Relaxed structures: Fm-3m CaO(100) on P63/m Ca5P3O12F(11-20)

10 cells of CaO(100) on 1 of Ca5P3O12F(11-20), with [011] along [0001]; the film is strained by +1.2% and −4.7% in the plane and +1.0% along its normal. The learned potential PET-MAD placed the film on the substrate, for up to three pairs of terminations. DFT then relaxed up to 6 Å on each side of the interface, with the rest of the substrate held and the rest of the film rigid, and the same atoms of each slab alone.

The interface (120 Ca, 8 F, 176 O and 24 P atoms), relaxed in r2SCAN+rVV10:
328
Lattice="6.8595 0 0 0 16.1424 0 0 0 51.2" pbc="T T F"
O 1.608 7.064 6.632
F 5.157 16.054 7.183
Ca 0.194 10.875 7.315
Ca 0.272 5.38 7.383
O 1.571 12.488 7.563
O 1.627 9.355 7.748
O 2.693 2.258 7.763
O 0.263 3.023 7.79
P 1.679 7.835 7.94
Ca 4.992 1.927 8.117
O 5.145 11.889 8.193
Ca 5.108 14.261 8.387
P 1.65 3.094 8.505
O 1.976 4.596 8.619
O 5.214 5.466 8.56
O 0.422 7.361 8.784
P 1.681 13.288 8.848
O 2.879 7.522 8.854
O 2.904 14.223 8.858
O 0.433 14.187 9.032
Ca 1.7 0.15 9.315
O 6.422 10.185 9.444
Ca 5.044 7.872 9.451
P 5.138 11.068 9.513
O 3.991 10.072 9.651
O 6.323 0.701 9.76
O 3.85 0.718 9.894
O 1.571 2.513 9.949
O 4.938 3.361 9.995
P 5.157 4.889 9.975
O 1.762 12.383 10.117
Ca 1.783 9.987 10.334
Ca 1.785 6.074 10.448
P 5.128 0.262 10.612
O 5.167 12.024 10.722
O 6.467 5.174 10.753
O 4.038 5.598 10.775
O 5.116 14.877 10.799
O 1.719 15.146 11.338
Ca 3.377 2.641 11.601
Ca 6.834 2.762 11.586
F 1.757 8.082 11.603
F 5.291 8.092 11.647
Ca 0.017 13.444 11.569
Ca 3.42 13.42 11.613
O 5.183 1.012 11.949
O 1.743 4.167 12.375
O 0.485 10.831 12.369
O 2.962 10.846 12.384
O 1.715 1.277 12.483
Ca 5.145 10.078 12.69
P 1.715 15.9 12.687
Ca 5.145 6.124 12.794
O 5.145 3.774 12.945
P 1.715 11.287 13.177
O 1.715 12.829 13.211
O 5.145 13.509 13.266
O 0.478 15.449 13.477
O 2.952 15.449 13.477
P 1.715 5.098 13.598
O 0.478 6.008 13.592
O 2.952 6.008 13.592
Ca 1.715 8.131 13.883
Ca 5.145 16.082 13.977
O 3.907 2.063 14.268
O 6.382 2.063 14.268
P 5.145 2.974 14.263
O 3.907 8.765 14.383
O 6.382 8.765 14.383
O 1.715 10.704 14.595
O 5.145 11.384 14.65
P 5.145 12.926 14.684
O 1.715 4.298 14.916
Ca 1.715 1.947 15.067
P 5.145 8.314 15.174
Ca 1.715 14.135 15.171
O 5.145 6.794 15.378
O 5.145 3.91 15.477
O 3.907 13.386 15.47
O 6.382 13.386 15.47
O 1.715 7.086 15.994
F 1.715 0 16.26
F 5.145 0 16.26
Ca 3.434 5.381 16.26
Ca 6.855 5.381 16.26
Ca 0.005 10.762 16.26
Ca 3.425 10.762 16.26
O 5.145 9.056 16.526
O 1.715 12.232 17.043
O 0.478 2.757 17.051
O 2.952 2.757 17.051
O 1.715 9.348 17.143
Ca 5.145 2.007 17.35
P 1.715 7.828 17.347
Ca 5.145 14.195 17.454
O 5.145 11.845 17.605
P 1.715 3.216 17.837
O 1.715 4.758 17.87
O 5.145 5.438 17.926
O 0.478 7.378 18.137
O 2.952 7.378 18.137
P 1.715 13.169 18.257
O 0.478 14.079 18.252
O 2.952 14.079 18.252
Ca 1.715 0.06 18.543
Ca 5.145 8.011 18.637
O 3.907 10.134 18.928
O 6.382 10.134 18.928
P 5.145 11.045 18.923
O 3.907 0.693 19.043
O 6.382 0.693 19.043
O 1.715 2.633 19.255
O 5.145 3.313 19.31
P 5.145 4.855 19.344
O 1.715 12.369 19.576
Ca 1.715 10.018 19.727
P 5.145 0.243 19.834
Ca 1.715 6.064 19.831
O 5.124 14.867 20.037
O 6.392 5.296 20.144
O 5.156 11.976 20.148
O 3.914 5.296 20.154
O 1.729 15.132 20.589
Ca 0.008 2.727 20.932
Ca 3.458 2.72 20.935
F 1.778 8.043 20.898
F 5.035 8.048 20.858
Ca 6.801 13.493 20.897
Ca 3.389 13.381 20.952
O 5.147 1.002 21.182
O 1.716 1.264 21.746
O 0.541 10.552 21.718
O 2.978 10.934 21.749
O 1.773 4.111 21.8
P 1.698 15.879 21.93
Ca 5.15 10.051 22.013
Ca 5.264 6.179 22.165
O 5.208 3.754 22.449
P 1.668 11.22 22.536
O 1.474 12.757 22.52
O 5.038 13.697 22.571
O 0.426 15.431 22.668
O 2.895 15.421 22.767
O 0.593 6.012 22.931
P 1.774 5.051 23.028
O 3.039 5.957 23.068
Ca 1.59 8.211 23.11
Ca 5.114 16.02 23.187
O 6.145 8.354 23.367
O 6.404 1.894 23.627
O 3.936 1.951 23.607
P 5.196 2.848 23.717
O 5.315 11.543 23.798
O 3.763 8.708 23.897
O 1.719 10.629 23.939
P 5.021 13.033 23.975
Ca 1.733 1.894 24.163
O 1.806 4.204 24.324
Ca 1.502 14.166 24.384
P 5.135 8.315 24.539
O 3.62 13.14 24.638
O 6.047 13.775 24.857
O 5.201 3.639 25.015
O 5.115 6.895 25.118
Ca 3.646 10.804 25.21
F 1.796 0.042 25.329
Ca 3.686 5.228 25.275
O 5.442 9.362 25.585
O 3.692 11.438 27.436
Ca 5.48 3.418 27.547
O 3.664 5.085 27.487
Ca 5.506 13.171 27.457
Ca 2.031 0.196 27.64
Ca 5.474 6.755 27.624
Ca 5.45 0.206 27.717
O 0.303 1.835 27.718
O 3.72 1.851 27.73
Ca 1.959 3.43 27.779
O 0.282 5.071 27.801
O 3.646 8.281 27.846
Ca 5.495 9.882 27.773
O 0.317 11.536 27.814
Ca 2.041 13.125 27.801
O 0.337 14.715 27.75
O 3.761 14.723 27.782
Ca 1.947 6.702 27.856
O 0.317 8.272 27.902
Ca 1.938 9.868 27.856
O 2.005 0.216 30.115
O 5.452 0.219 30.089
Ca 0.29 1.822 30.104
Ca 3.727 1.823 30.091
O 5.42 3.446 30.089
O 2.015 3.455 30.092
Ca 0.253 5.048 30.119
Ca 3.741 5.05 30.116
O 2.01 6.651 30.15
O 5.415 6.665 30.117
Ca 3.726 8.281 30.145
O 2.011 9.919 30.147
Ca 0.271 11.543 30.135
Ca 3.75 11.524 30.14
O 2.037 13.112 30.109
O 5.427 13.118 30.117
Ca 0.293 14.739 30.098
Ca 3.745 14.747 30.105
Ca 0.271 8.277 30.187
O 5.427 9.909 30.151
Ca 2.006 0.215 32.53
Ca 5.435 0.215 32.53
O 0.291 1.829 32.53
O 3.72 1.829 32.53
Ca 2.006 3.443 32.53
Ca 5.435 3.443 32.53
O 0.291 5.058 32.53
O 3.72 5.058 32.53
Ca 2.006 6.672 32.53
Ca 5.435 6.672 32.53
O 0.291 8.286 32.53
O 3.72 8.286 32.53
Ca 2.006 9.9 32.53
Ca 5.435 9.9 32.53
O 0.291 11.515 32.53
O 3.72 11.515 32.53
Ca 2.006 13.129 32.53
Ca 5.435 13.129 32.53
O 0.291 14.743 32.53
O 3.72 14.743 32.53
O 2.006 0.215 34.95
O 5.435 0.215 34.95
Ca 0.291 1.829 34.95
Ca 3.72 1.829 34.95
O 2.006 3.443 34.95
O 5.435 3.443 34.95
Ca 0.291 5.058 34.95
Ca 3.72 5.058 34.95
O 2.006 6.672 34.95
O 5.435 6.672 34.95
Ca 0.291 8.286 34.95
Ca 3.72 8.286 34.95
O 2.006 9.9 34.95
O 5.435 9.9 34.95
Ca 0.291 11.515 34.95
Ca 3.72 11.515 34.95
O 2.006 13.129 34.95
O 5.435 13.129 34.95
Ca 0.291 14.743 34.95
Ca 3.72 14.743 34.95
Ca 2.006 0.215 37.371
Ca 5.435 0.215 37.371
O 0.291 1.829 37.371
O 3.72 1.829 37.371
Ca 2.006 3.443 37.371
Ca 5.435 3.443 37.371
O 0.291 5.058 37.371
O 3.72 5.058 37.371
Ca 2.006 6.672 37.371
Ca 5.435 6.672 37.371
O 0.291 8.286 37.371
O 3.72 8.286 37.371
Ca 2.006 9.9 37.371
Ca 5.435 9.9 37.371
O 0.291 11.515 37.371
O 3.72 11.515 37.371
Ca 2.006 13.129 37.371
Ca 5.435 13.129 37.371
O 0.291 14.743 37.371
O 3.72 14.743 37.371
O 2.006 0.215 39.791
O 5.435 0.215 39.791
Ca 0.291 1.829 39.791
Ca 3.72 1.829 39.791
O 2.006 3.443 39.791
O 5.435 3.443 39.791
Ca 0.291 5.058 39.791
Ca 3.72 5.058 39.791
O 2.006 6.672 39.791
O 5.435 6.672 39.791
Ca 0.291 8.286 39.791
Ca 3.72 8.286 39.791
O 2.006 9.9 39.791
O 5.435 9.9 39.791
Ca 0.291 11.515 39.791
Ca 3.72 11.515 39.791
O 2.006 13.129 39.791
O 5.435 13.129 39.791
Ca 0.291 14.743 39.791
Ca 3.72 14.743 39.791
Ca 2.006 0.214 42.199
Ca 5.435 0.214 42.199
O 0.29 1.83 42.186
O 3.72 1.83 42.186
Ca 2.006 3.442 42.199
Ca 5.435 3.442 42.199
O 0.29 5.058 42.186
O 3.72 5.058 42.186
Ca 2.006 6.671 42.199
Ca 5.435 6.671 42.199
O 0.29 8.287 42.186
O 3.72 8.287 42.186
Ca 2.006 9.899 42.199
Ca 5.435 9.899 42.199
O 0.29 11.515 42.186
O 3.72 11.515 42.186
Ca 2.006 13.128 42.199
Ca 5.435 13.128 42.199
O 0.29 14.743 42.186
O 3.72 14.743 42.186
O 2.006 0.213 44.55
O 5.435 0.213 44.55
Ca 0.292 1.826 44.589
Ca 3.721 1.826 44.589
O 2.006 3.441 44.55
O 5.435 3.441 44.55
Ca 0.292 5.055 44.589
Ca 3.721 5.055 44.589
O 2.006 6.67 44.55
O 5.435 6.67 44.55
Ca 0.292 8.283 44.589
Ca 3.721 8.283 44.589
O 2.006 9.898 44.55
O 5.435 9.898 44.55
Ca 0.292 11.512 44.589
Ca 3.721 11.512 44.589
O 2.006 13.127 44.55
O 5.435 13.127 44.55
Ca 0.292 14.74 44.589
Ca 3.721 14.74 44.589

The strained slab of Fm-3m CaO(100) alone (80 Ca and 80 O atoms), relaxed in r2SCAN+rVV10:
160
Lattice="6.8595 0 0 0 16.1424 0 0 0 30.24" pbc="T T F"
Ca 1.987 0.224 6.702
Ca 5.417 0.224 6.702
O 0.272 1.838 6.726
O 3.702 1.838 6.726
Ca 1.987 3.452 6.702
Ca 5.417 3.452 6.702
O 0.272 5.066 6.726
O 3.702 5.066 6.726
Ca 1.987 6.681 6.702
Ca 5.417 6.681 6.702
O 0.272 8.295 6.726
O 3.702 8.295 6.726
Ca 1.987 9.909 6.702
Ca 5.417 9.909 6.702
O 0.272 11.523 6.726
O 3.702 11.523 6.726
Ca 1.987 13.137 6.702
Ca 5.417 13.137 6.702
O 0.272 14.752 6.726
O 3.702 14.752 6.726
O 1.987 0.224 9.075
O 5.417 0.224 9.075
Ca 0.272 1.838 9.085
Ca 3.702 1.838 9.085
O 1.987 3.453 9.075
O 5.417 3.453 9.075
Ca 0.272 5.066 9.085
Ca 3.702 5.066 9.085
O 1.987 6.681 9.075
O 5.417 6.681 9.075
Ca 0.272 8.295 9.085
Ca 3.702 8.295 9.085
O 1.987 9.909 9.075
O 5.417 9.909 9.075
Ca 0.272 11.524 9.085
Ca 3.702 11.524 9.085
O 1.987 13.138 9.075
O 5.417 13.138 9.075
Ca 0.272 14.752 9.085
Ca 3.702 14.752 9.085
Ca 1.987 0.225 11.49
Ca 5.417 0.225 11.49
O 0.272 1.839 11.49
O 3.702 1.839 11.49
Ca 1.987 3.453 11.49
Ca 5.417 3.453 11.49
O 0.272 5.067 11.49
O 3.702 5.067 11.49
Ca 1.987 6.682 11.49
Ca 5.417 6.682 11.49
O 0.272 8.296 11.49
O 3.702 8.296 11.49
Ca 1.987 9.91 11.49
Ca 5.417 9.91 11.49
O 0.272 11.524 11.49
O 3.702 11.524 11.49
Ca 1.987 13.139 11.49
Ca 5.417 13.139 11.49
O 0.272 14.753 11.49
O 3.702 14.753 11.49
O 1.987 0.225 13.91
O 5.417 0.225 13.91
Ca 0.272 1.839 13.91
Ca 3.702 1.839 13.91
O 1.987 3.453 13.91
O 5.417 3.453 13.91
Ca 0.272 5.067 13.91
Ca 3.702 5.067 13.91
O 1.987 6.682 13.91
O 5.417 6.682 13.91
Ca 0.272 8.296 13.91
Ca 3.702 8.296 13.91
O 1.987 9.91 13.91
O 5.417 9.91 13.91
Ca 0.272 11.524 13.91
Ca 3.702 11.524 13.91
O 1.987 13.139 13.91
O 5.417 13.139 13.91
Ca 0.272 14.753 13.91
Ca 3.702 14.753 13.91
Ca 1.987 0.225 16.33
Ca 5.417 0.225 16.33
O 0.272 1.839 16.33
O 3.702 1.839 16.33
Ca 1.987 3.453 16.33
Ca 5.417 3.453 16.33
O 0.272 5.067 16.33
O 3.702 5.067 16.33
Ca 1.987 6.682 16.33
Ca 5.417 6.682 16.33
O 0.272 8.296 16.33
O 3.702 8.296 16.33
Ca 1.987 9.91 16.33
Ca 5.417 9.91 16.33
O 0.272 11.524 16.33
O 3.702 11.524 16.33
Ca 1.987 13.139 16.33
Ca 5.417 13.139 16.33
O 0.272 14.753 16.33
O 3.702 14.753 16.33
O 1.987 0.225 18.751
O 5.417 0.225 18.751
Ca 0.272 1.839 18.751
Ca 3.702 1.839 18.751
O 1.987 3.453 18.751
O 5.417 3.453 18.751
Ca 0.272 5.067 18.751
Ca 3.702 5.067 18.751
O 1.987 6.682 18.751
O 5.417 6.682 18.751
Ca 0.272 8.296 18.751
Ca 3.702 8.296 18.751
O 1.987 9.91 18.751
O 5.417 9.91 18.751
Ca 0.272 11.524 18.751
Ca 3.702 11.524 18.751
O 1.987 13.139 18.751
O 5.417 13.139 18.751
Ca 0.272 14.753 18.751
Ca 3.702 14.753 18.751
O 0.272 1.839 21.145
O 3.701 1.839 21.145
O 0.272 5.068 21.145
O 3.701 5.068 21.145
O 0.272 8.296 21.145
O 3.701 8.296 21.145
O 0.272 11.525 21.145
O 3.701 11.525 21.145
O 0.272 14.753 21.145
O 3.701 14.753 21.145
Ca 1.987 0.224 21.159
Ca 5.417 0.224 21.159
Ca 1.987 3.452 21.159
Ca 5.417 3.452 21.159
Ca 1.987 6.681 21.159
Ca 5.417 6.681 21.159
Ca 1.987 9.909 21.159
Ca 5.417 9.909 21.159
Ca 1.987 13.137 21.159
Ca 5.417 13.137 21.159
O 1.987 0.222 23.51
O 5.416 0.222 23.51
Ca 0.273 1.836 23.548
Ca 3.703 1.836 23.548
O 1.987 3.451 23.51
O 5.416 3.451 23.51
Ca 0.273 5.065 23.548
Ca 3.703 5.065 23.548
O 1.987 6.679 23.51
O 5.416 6.679 23.51
Ca 0.273 8.293 23.548
Ca 3.703 8.293 23.548
O 1.987 9.908 23.51
O 5.416 9.908 23.51
Ca 0.273 11.522 23.548
Ca 3.703 11.522 23.548
O 1.987 13.136 23.51
O 5.416 13.136 23.51
Ca 0.273 14.75 23.548
Ca 3.703 14.75 23.548
